Relaxed point defects in MgZnGeSeBrCl3 (P3m1)

Each is one defect in a periodic cell, named by the atoms that it adds and removes. Nearby atoms may have rearranged, and its site needn't be the most stable one. Unless it was free, the lattice is the bulk crystal's, which may come from another functional.

S in place of one Cl atom (Br7Cl20Ge7Mg7SSe7Zn7, charge -1), loosely relaxed in r2SCAN+rVV10:
56
Lattice="7.2592 6.2867 0 -1.8148 9.43 0 0 0 16.7301" pbc="T T T"
Cl 1.792 11.505 1.348
Cl -0.024 2.071 1.352
Cl 1.794 5.214 1.355
Cl 5.422 5.215 1.352
Cl -0.025 8.358 1.354
Cl 3.61 8.36 1.352
Cl 5.42 11.504 1.352
Ge 0.017 4.198 4.748
Ge 1.834 7.338 4.739
Ge 5.46 7.34 4.748
Ge 0.018 10.485 4.747
Ge 3.652 4.187 4.753
Ge 3.657 10.497 4.751
Ge 5.451 13.623 4.751
Se 1.845 3.155 6.19
Se 0.031 6.305 6.18
Se 3.658 6.294 6.184
Se -1.783 9.44 6.186
Se 1.856 9.441 6.176
Se 5.478 9.442 6.189
Se 3.662 12.587 6.211
Br 0.006 4.268 9.394
Br 5.397 7.299 9.408
Br 0.078 10.464 9.412
Br 1.83 7.361 9.458
Br 3.591 4.138 9.568
Br 3.737 10.483 9.568
Br 5.437 13.717 9.563
Zn 0.006 6.303 10.973
Zn 3.634 6.295 10.982
Zn 1.835 9.472 11
Zn 0.005 0.148 11.116
Zn 1.673 3.09 11.058
Zn 5.588 9.342 11.085
Zn 3.648 12.581 11.079
S 0.02 2.106 12.319
Cl 1.822 5.308 12.34
Cl 0.079 8.382 12.343
Cl 3.611 8.358 12.345
Cl 5.397 5.226 12.387
Cl 1.888 11.493 12.392
Cl 5.495 11.617 12.38
Cl -0.022 4.178 15.369
Cl 3.603 4.167 15.366
Cl 1.791 7.312 15.374
Cl 5.415 7.312 15.372
Cl -0.018 10.452 15.372
Cl 3.61 10.456 15.369
Cl 5.424 13.603 15.369
Mg 1.787 3.12 16.694
Mg -0.023 6.263 16.703
Mg 3.606 6.262 16.701
Mg 7.235 6.266 16.695
Mg 1.791 9.407 16.702
Mg 5.425 9.409 16.695
Mg 3.607 12.553 16.697

S in place of one Cl atom (Br7Cl20Ge7Mg7SSe7Zn7, charge +1), loosely relaxed in r2SCAN+rVV10:
56
Lattice="7.2592 6.2867 0 -1.8148 9.43 0 0 0 16.7301" pbc="T T T"
Mg 1.709 3.09 0.048
Mg -0.245 6.157 0.141
Mg 3.396 6.175 0.088
Mg 1.549 9.295 0.089
Mg 3.419 12.427 0.059
Mg 6.972 6.158 0.406
Mg 5.181 9.264 0.432
Cl 1.583 11.42 1.434
Cl 5.117 5.022 1.54
Cl 1.63 5.107 1.476
Cl -0.201 8.221 1.562
Cl 3.265 8.229 1.568
Cl 5.193 11.459 1.571
S 6.728 8.081 2.227
Ge 5.938 7.607 4.291
Ge 4.002 4.02 4.501
Ge 0.396 4.493 4.548
Ge 1.817 7.663 4.511
Ge 0.445 10.642 4.574
Ge 3.722 10.665 4.689
Ge 5.694 13.492 4.654
Se 4.012 6.512 5.273
Se -1.555 9.581 5.706
Se 5.787 9.521 5.758
Se 2.113 3.325 6.032
Se 0.335 6.439 6.18
Se 2.074 9.524 6.216
Se 3.897 12.69 6.236
Br 0.053 4.236 9.416
Br 3.694 4.239 9.437
Br 1.877 7.377 9.449
Br 5.498 7.38 9.423
Br 0.066 10.532 9.421
Br 5.514 13.679 9.446
Br 3.692 10.53 9.451
Zn 0.063 0.058 10.948
Zn 1.874 3.189 10.939
Zn 0.052 6.32 10.965
Zn 3.688 6.327 10.964
Zn 1.871 9.461 10.965
Zn 5.504 9.471 10.953
Zn 3.691 12.625 10.973
Cl 0.057 2.143 12.288
Cl 1.854 5.274 12.298
Cl 5.502 5.288 12.299
Cl 0.057 8.431 12.299
Cl 3.699 8.413 12.302
Cl 1.868 11.556 12.291
Cl 5.505 11.571 12.308
Cl 3.448 4.101 15.417
Cl 1.555 7.199 15.492
Cl 3.439 10.292 15.567
Cl 5.228 13.548 15.573
Cl -0.283 3.956 15.697
Cl 5.267 7.253 15.686
Cl -0.37 10.373 15.664

S in place of one Cl atom (Br7Cl20Ge7Mg7SSe7Zn7, atomic moments summing to 0.7 μB), relaxed in r2SCAN+rVV10:
56
Lattice="7.2592 6.2867 0 -1.8148 9.43 0 0 0 16.7301" pbc="T T T"
Mg -0.073 6.242 0.132
Mg 3.571 6.231 0.133
Mg 1.746 9.389 0.116
Mg 3.568 12.522 0.101
Mg 7.181 6.328 0.327
Mg 5.445 9.333 0.331
Mg 1.673 3.051 0.356
Cl -0.034 8.298 1.533
Cl 1.809 11.455 1.526
Cl 5.364 11.531 1.536
Cl 1.779 5.248 1.562
Cl 5.339 5.151 1.567
Cl 3.502 8.318 1.565
S -0.107 2.027 1.816
Ge 5.587 7.434 4.378
Ge 3.728 4.126 4.545
Ge 0.087 4.32 4.537
Ge 0.128 10.48 4.516
Ge 1.733 7.427 4.594
Ge 3.56 10.547 4.622
Ge 5.474 13.496 4.629
Se 0.045 0.05 5.826
Se 3.716 6.351 5.764
Se 5.525 9.451 5.843
Se 1.863 3.17 5.944
Se 0.061 6.317 6.145
Se 1.868 9.443 6.133
Se 3.666 12.599 6.141
Br 0.037 4.22 9.416
Br 3.654 4.221 9.424
Br 1.847 7.363 9.428
Br 5.482 7.361 9.409
Br 0.03 10.51 9.417
Br 3.657 10.507 9.428
Br 5.478 13.662 9.42
Zn 0.034 6.314 10.948
Zn 5.488 9.455 10.942
Zn 3.667 12.6 10.948
Zn 1.847 3.168 10.954
Zn 3.672 6.321 10.951
Zn -1.777 9.454 10.952
Zn 1.848 9.458 10.953
Cl 0.027 2.116 12.284
Cl 1.845 5.261 12.281
Cl 5.482 5.265 12.283
Cl 0.043 8.406 12.289
Cl 3.676 8.413 12.28
Cl 1.857 11.553 12.284
Cl 5.486 11.552 12.287
Cl 1.753 7.286 15.506
Cl -0.056 4.123 15.601
Cl 3.521 4.121 15.566
Cl 5.38 7.289 15.574
Cl 3.612 10.396 15.553
Cl -0.092 10.455 15.586
Cl 5.376 13.63 15.557
